Relaxed structures: I4/mmm In(110) on Pnma Pt3Ge2(101)

10 cells of In(110) on 1 of Pt3Ge2(101), with [1-1-3] along [010]; the film is strained by +1.5% and −4.9% in the plane and +3.9% along its normal. The learned potential PET-MAD placed the film on the substrate, for up to three pairs of terminations. DFT then relaxed up to 6 Å on each side of the interface, with the rest of the substrate held and the rest of the film rigid, and the same atoms of each slab alone.

The interface (Ge32In50Pt48), relaxed in r2SCAN+rVV10:
130
Lattice="7.5684 0 0 0 14.0786 0 0 0 35.84" pbc="T T F"
Ge 0.168 3.671 6.516
Ge 3.618 3.673 6.515
Ge 5.673 6.946 6.588
Pt 1.893 10.262 7.205
Pt 0.4 6.091 7.253
Pt 3.382 6.093 7.256
Pt 4.279 8.827 7.518
Pt 7.072 8.831 7.514
Pt 5.676 4.605 7.594
Ge 1.89 7.96 7.899
Ge 3.954 11.27 7.973
Ge 7.403 11.272 7.973
Ge 5.678 0.618 8.189
Pt 1.894 3.962 8.348
Pt 0.406 13.825 8.564
Pt 3.38 13.824 8.566
Pt 4.229 2.517 8.811
Pt 7.126 2.519 8.809
Ge 1.893 1.608 9.335
Pt 5.677 12.498 9.298
Ge 3.949 5.052 9.524
Ge 7.409 5.055 9.522
Ge 5.677 8.542 9.582
Pt 1.893 11.768 9.617
Pt 3.311 7.646 10.089
Pt 0.47 7.651 10.088
Pt 4.214 10.44 10.455
Pt 7.139 10.446 10.457
Pt 5.675 6.374 10.889
Ge 1.892 9.573 10.934
Ge 5.675 2.318 11.001
Ge 3.641 12.948 11.029
Ge 0.15 12.952 11.03
Pt 1.891 5.444 11.052
Pt 0.44 1.439 11.479
Pt 3.342 1.435 11.481
Pt 4.233 4.199 11.943
Pt 7.12 4.199 11.943
Pt 5.676 14.059 12.096
Ge 1.892 3.317 12.439
Ge 0.196 6.733 12.52
Ge 3.589 6.733 12.52
Ge 5.676 10.222 12.514
Pt 1.893 13.521 12.848
Pt 0.452 9.35 13.056
Pt 3.33 9.353 13.053
Pt 4.233 12.1 13.471
Pt 7.113 12.104 13.468
Pt 5.675 7.881 13.594
Ge 3.91 0.606 13.94
Ge 7.43 0.598 13.942
Ge 1.89 11.234 13.98
Ge 5.671 4.041 14.05
Pt 1.893 7.322 14.316
Pt 3.354 3.136 14.511
Pt 0.427 3.154 14.47
Pt 4.233 5.925 15
Pt 7.118 5.934 15.007
Pt 5.677 1.802 15.358
Ge 1.911 5.01 15.427
Pt 1.877 0.932 15.5
Ge 4.002 8.515 15.487
Ge 7.346 8.509 15.492
Ge 5.669 11.949 15.569
Pt 0.417 11.013 16.021
Pt 3.337 11.028 16.053
Pt 4.197 13.77 16.611
Pt 7.122 13.785 16.676
Ge 0.131 2.233 16.838
Ge 3.713 2.193 16.943
Pt 1.894 8.759 16.874
Ge 1.853 12.892 16.945
Pt 5.672 9.761 17.011
Ge 5.649 5.628 17.077
Pt 0.496 4.693 17.523
Pt 3.315 4.654 17.601
Pt 5.704 3.273 18.028
Pt 4.262 7.528 18.008
Pt 7.147 7.469 18.002
Ge 1.923 6.679 18.245
In 5.67 12.278 18.543
In 0.297 10.103 18.703
In 3.47 10.123 18.738
In 1.708 2.893 19.214
In 2.978 0.15 19.276
In 6.472 0.975 19.318
In 7.23 5.297 20.058
In 5.834 8.234 20.246
In 4.366 3.89 20.267
In 1.683 11.828 20.638
In 3.115 6.954 20.662
In 4.988 12.837 21.54
In 3.422 9.774 21.963
In 0.507 0.039 22.134
In 6.67 2.761 22.104
In 1.908 4.296 22.123
In 6.843 10.401 22.149
In 3.63 1.44 22.172
In 0.697 7.452 22.329
In 5.277 5.928 22.442
In 6.026 0.98 24.606
In 1.485 2.388 24.606
In 4.513 3.796 24.606
In 7.54 5.203 24.606
In 2.999 6.611 24.606
In 6.026 8.019 24.606
In 1.485 9.427 24.606
In 4.513 10.835 24.606
In 7.54 12.243 24.606
In 2.999 13.651 24.606
In 0.728 0.269 26.988
In 3.756 1.677 26.988
In 6.783 3.085 26.988
In 2.242 4.493 26.988
In 5.269 5.901 26.988
In 0.728 7.309 26.988
In 3.756 8.716 26.988
In 6.783 10.124 26.988
In 2.242 11.532 26.988
In 5.269 12.94 26.988
In 6.026 0.978 29.392
In 1.485 2.385 29.392
In 4.512 3.793 29.392
In 7.54 5.201 29.392
In 2.998 6.609 29.392
In 6.026 8.017 29.392
In 1.485 9.425 29.392
In 4.512 10.833 29.392
In 7.54 12.241 29.392
In 2.998 13.648 29.392

The strained slab of I4/mmm In(110) alone (In50), relaxed in r2SCAN+rVV10:
50
Lattice="7.5684 0 0 0 14.0786 0 0 0 23.04" pbc="T T F"
In 5.896 1.078 6.65
In 1.354 2.486 6.65
In 4.382 3.894 6.65
In 7.409 5.302 6.65
In 2.868 6.71 6.65
In 5.896 8.118 6.65
In 1.354 9.526 6.65
In 4.382 10.933 6.65
In 7.409 12.341 6.65
In 2.868 13.749 6.65
In 0.598 0.374 9.116
In 3.625 1.782 9.116
In 6.653 3.189 9.116
In 2.112 4.597 9.116
In 5.139 6.005 9.116
In 0.598 7.413 9.116
In 3.625 8.821 9.116
In 6.653 10.229 9.116
In 2.112 11.636 9.116
In 5.139 13.044 9.116
In 5.897 1.078 11.519
In 1.356 2.486 11.519
In 4.384 3.894 11.519
In 7.411 5.302 11.519
In 2.87 6.71 11.519
In 5.897 8.118 11.519
In 1.356 9.526 11.519
In 4.384 10.933 11.519
In 7.411 12.341 11.519
In 2.87 13.749 11.519
In 0.599 0.368 13.9
In 3.627 1.775 13.9
In 6.654 3.183 13.9
In 2.113 4.591 13.9
In 5.14 5.999 13.9
In 0.599 7.407 13.9
In 3.627 8.815 13.9
In 6.654 10.223 13.9
In 2.113 11.631 13.9
In 5.14 13.038 13.9
In 5.897 1.076 16.305
In 1.356 2.484 16.305
In 4.383 3.892 16.305
In 7.411 5.3 16.305
In 2.869 6.707 16.305
In 5.897 8.115 16.305
In 1.356 9.523 16.305
In 4.383 10.931 16.305
In 7.411 12.339 16.305
In 2.869 13.747 16.305

The interface (Ge32In50Pt48), relaxed in r2SCAN+rVV10:
130
Lattice="7.5684 0 0 0 14.0786 0 0 0 36" pbc="T T F"
Ge 5.681 8.495 6.561
Pt 0.443 7.722 7.048
Pt 3.348 7.723 7.049
Pt 1.897 11.914 7.005
Pt 4.287 10.455 7.197
Pt 7.074 10.457 7.198
Ge 1.894 9.595 7.641
Ge 5.673 2.371 7.721
Pt 5.679 6.357 7.755
Ge 3.929 12.877 7.781
Ge 7.433 12.878 7.785
Pt 1.895 5.582 7.968
Pt 0.442 1.477 8.407
Pt 3.344 1.476 8.405
Pt 4.261 4.214 8.665
Pt 7.094 4.219 8.655
Pt 5.677 0.117 8.826
Ge 1.892 3.36 9.101
Ge 0.091 6.673 9.261
Ge 3.699 6.671 9.259
Ge 5.676 10.269 9.292
Pt 1.894 13.502 9.488
Pt 0.467 9.361 9.845
Pt 3.311 9.359 9.84
Pt 4.234 12.163 10.252
Pt 7.12 12.166 10.256
Pt 5.673 7.98 10.419
Ge 3.93 0.631 10.717
Ge 7.428 0.63 10.716
Ge 1.892 11.267 10.719
Ge 5.678 4.03 10.781
Pt 1.893 7.324 11.073
Pt 0.457 3.163 11.297
Pt 3.327 3.158 11.303
Pt 4.231 5.934 11.699
Pt 7.122 5.941 11.704
Pt 1.892 0.956 12.245
Pt 5.676 1.891 12.205
Ge 1.892 5.052 12.21
Ge 3.98 8.506 12.221
Ge 7.373 8.506 12.221
Ge 5.676 11.889 12.323
Pt 0.437 11.018 12.808
Pt 3.349 11.023 12.813
Pt 4.23 13.807 13.22
Pt 7.122 13.805 13.223
Ge 1.892 12.913 13.647
Pt 5.672 9.737 13.716
Ge 0.205 2.223 13.757
Ge 3.572 2.215 13.769
Ge 5.681 5.696 13.765
Pt 1.893 8.826 13.785
Pt 3.352 4.811 14.241
Pt 0.438 4.825 14.255
Pt 5.679 3.344 14.742
Pt 4.228 7.558 14.726
Pt 7.119 7.576 14.738
Ge 1.91 6.678 15.193
Ge 0.171 10.081 15.257
Ge 3.622 10.07 15.266
Ge 5.682 13.631 15.334
Pt 1.88 2.788 15.635
Pt 0.448 12.712 15.761
Pt 3.357 12.712 15.757
Pt 4.232 1.419 16.312
Pt 5.691 11.241 16.277
Pt 7.091 1.413 16.361
Ge 1.887 0.492 16.636
Ge 4.027 4.023 16.563
Ge 7.309 3.994 16.562
Ge 5.655 7.34 16.847
Pt 1.895 10.595 17.066
Pt 0.474 6.401 17.283
Pt 3.362 6.397 17.378
Pt 7.134 9.157 17.785
Pt 4.269 9.252 17.806
Ge 7.411 11.74 18.08
Ge 3.951 11.784 18.067
Ge 1.928 8.332 18.194
Pt 5.726 5.046 18.274
In 5.59 2.306 18.539
In 1.829 4.285 18.451
In 0.195 0.356 19.004
In 3.263 0.626 19.082
In 7.149 7.012 19.827
In 5.895 10.014 20.038
In 1.904 11.686 20.135
In 3.897 5.908 20.156
In 5.326 13.009 20.459
In 3.034 8.806 20.613
In 6.52 4.097 20.82
In 1.722 2.638 20.916
In 1.369 5.801 22.038
In 6.617 1.283 22.087
In 0.523 9.133 22.216
In 2.858 14.069 22.28
In 5.301 7.727 22.38
In 4.044 3.76 22.522
In 4.127 10.954 22.524
In 0.018 12.29 22.471
In 0.477 0.259 24.775
In 3.505 1.667 24.775
In 6.532 3.075 24.775
In 1.991 4.483 24.775
In 5.018 5.89 24.775
In 0.477 7.298 24.775
In 3.505 8.706 24.775
In 6.532 10.114 24.775
In 1.991 11.522 24.775
In 5.018 12.93 24.775
In 5.775 0.956 27.156
In 1.234 2.364 27.156
In 4.262 3.772 27.156
In 7.289 5.18 27.156
In 2.748 6.588 27.156
In 5.775 7.995 27.156
In 1.234 9.403 27.156
In 4.262 10.811 27.156
In 7.289 12.219 27.156
In 2.748 13.627 27.156
In 0.477 0.257 29.56
In 3.504 1.665 29.56
In 6.532 3.072 29.56
In 1.991 4.48 29.56
In 5.018 5.888 29.56
In 0.477 7.296 29.56
In 3.504 8.704 29.56
In 6.532 10.112 29.56
In 1.991 11.52 29.56
In 5.018 12.927 29.56

The interface (Ge32In50Pt48), relaxed in r2SCAN+rVV10:
130
Lattice="7.5684 0 0 0 14.0786 0 0 0 36" pbc="T T F"
Ge 5.68 0.623 6.57
Pt 1.894 4.023 6.966
Pt 0.437 13.936 7.072
Pt 3.352 13.938 7.072
Pt 4.289 2.599 7.2
Pt 7.069 2.6 7.201
Ge 1.893 1.73 7.648
Pt 5.679 12.536 7.724
Ge 3.949 5.032 7.753
Ge 7.408 5.033 7.753
Ge 5.678 8.527 7.931
Pt 1.894 11.786 7.969
Pt 0.408 7.628 8.33
Pt 3.377 7.625 8.329
Pt 4.25 10.383 8.64
Pt 7.104 10.388 8.637
Pt 5.677 6.303 9.018
Ge 1.892 9.513 9.022
Ge 5.675 2.38 9.295
Ge 0.073 12.847 9.266
Ge 3.717 12.844 9.264
Pt 1.893 5.558 9.377
Pt 0.469 1.458 9.846
Pt 3.309 1.454 9.841
Pt 4.22 4.262 10.236
Pt 7.132 4.265 10.237
Pt 5.674 0.09 10.418
Ge 1.892 3.361 10.72
Ge 0.151 6.79 10.769
Ge 3.639 6.788 10.766
Ge 5.677 10.236 10.767
Pt 1.892 13.488 11.07
Pt 0.457 9.342 11.256
Pt 3.324 9.337 11.257
Pt 4.237 12.129 11.722
Pt 7.115 12.135 11.727
Pt 5.676 7.915 11.855
Ge 3.98 0.624 12.223
Ge 7.373 0.624 12.223
Ge 1.892 11.213 12.229
Ge 5.676 4.039 12.304
Pt 1.892 7.376 12.647
Pt 0.443 3.187 12.814
Pt 3.341 3.185 12.815
Pt 4.242 5.954 13.225
Pt 7.105 5.963 13.234
Pt 5.671 1.884 13.698
Ge 1.893 5.075 13.697
Ge 3.912 8.506 13.726
Ge 7.433 8.519 13.71
Pt 1.89 0.977 13.768
Ge 5.677 11.909 13.816
Pt 0.431 11.034 14.276
Pt 3.352 11.021 14.276
Pt 4.212 13.782 14.702
Pt 7.127 13.802 14.735
Pt 5.673 9.717 15.117
Ge 0.178 2.229 15.242
Ge 1.908 12.908 15.185
Ge 3.602 2.214 15.26
Pt 1.881 8.84 15.294
Ge 5.664 5.797 15.385
Pt 0.413 4.834 15.749
Pt 3.375 4.858 15.775
Pt 5.677 3.35 16.273
Pt 7.096 7.631 16.403
Pt 4.219 7.672 16.453
Ge 1.882 6.702 16.577
Ge 0.092 10.143 16.669
Ge 3.679 10.181 16.681
Ge 5.632 13.56 16.798
Pt 1.88 2.754 17.079
Pt 0.494 12.636 17.287
Pt 3.306 12.627 17.396
Pt 7.121 1.282 17.73
Pt 4.252 1.358 17.795
Pt 5.697 11.238 17.841
Ge 3.952 3.883 18.061
Ge 7.37 3.869 18.079
Ge 1.893 0.495 18.21
In 5.697 8.682 18.67
In 1.744 10.791 18.906
In 0.187 6.542 18.957
In 3.289 6.966 19.065
In 7.163 13.015 19.847
In 5.932 2.031 20.028
In 1.876 3.783 20.12
In 4.313 11.861 20.107
In 5.239 5.02 20.341
In 3.122 0.853 20.557
In 1.456 8.666 20.925
In 6.222 7.549 21.923
In 6.95 10.695 22.062
In 1.93 12.53 22.11
In 0.594 1.513 22.209
In 2.853 6.132 22.273
In 3.893 9.792 22.344
In 7.505 4.603 22.404
In 5.451 13.965 22.382
In 4.092 3.052 22.511
In 3.431 0.851 24.76
In 6.458 2.259 24.76
In 1.917 3.667 24.76
In 4.945 5.074 24.76
In 0.404 6.482 24.76
In 3.431 7.89 24.76
In 6.458 9.298 24.76
In 1.917 10.706 24.76
In 4.945 12.114 24.76
In 0.404 13.522 24.76
In 5.702 0.14 27.142
In 1.161 1.548 27.142
In 4.188 2.956 27.142
In 7.215 4.364 27.142
In 2.674 5.772 27.142
In 5.702 7.179 27.142
In 1.161 8.587 27.142
In 4.188 9.995 27.142
In 7.215 11.403 27.142
In 2.674 12.811 27.142
In 3.431 0.848 29.546
In 6.458 2.256 29.546
In 1.917 3.664 29.546
In 4.944 5.072 29.546
In 0.403 6.48 29.546
In 3.431 7.888 29.546
In 6.458 9.296 29.546
In 1.917 10.704 29.546
In 4.944 12.111 29.546
In 0.403 13.519 29.546
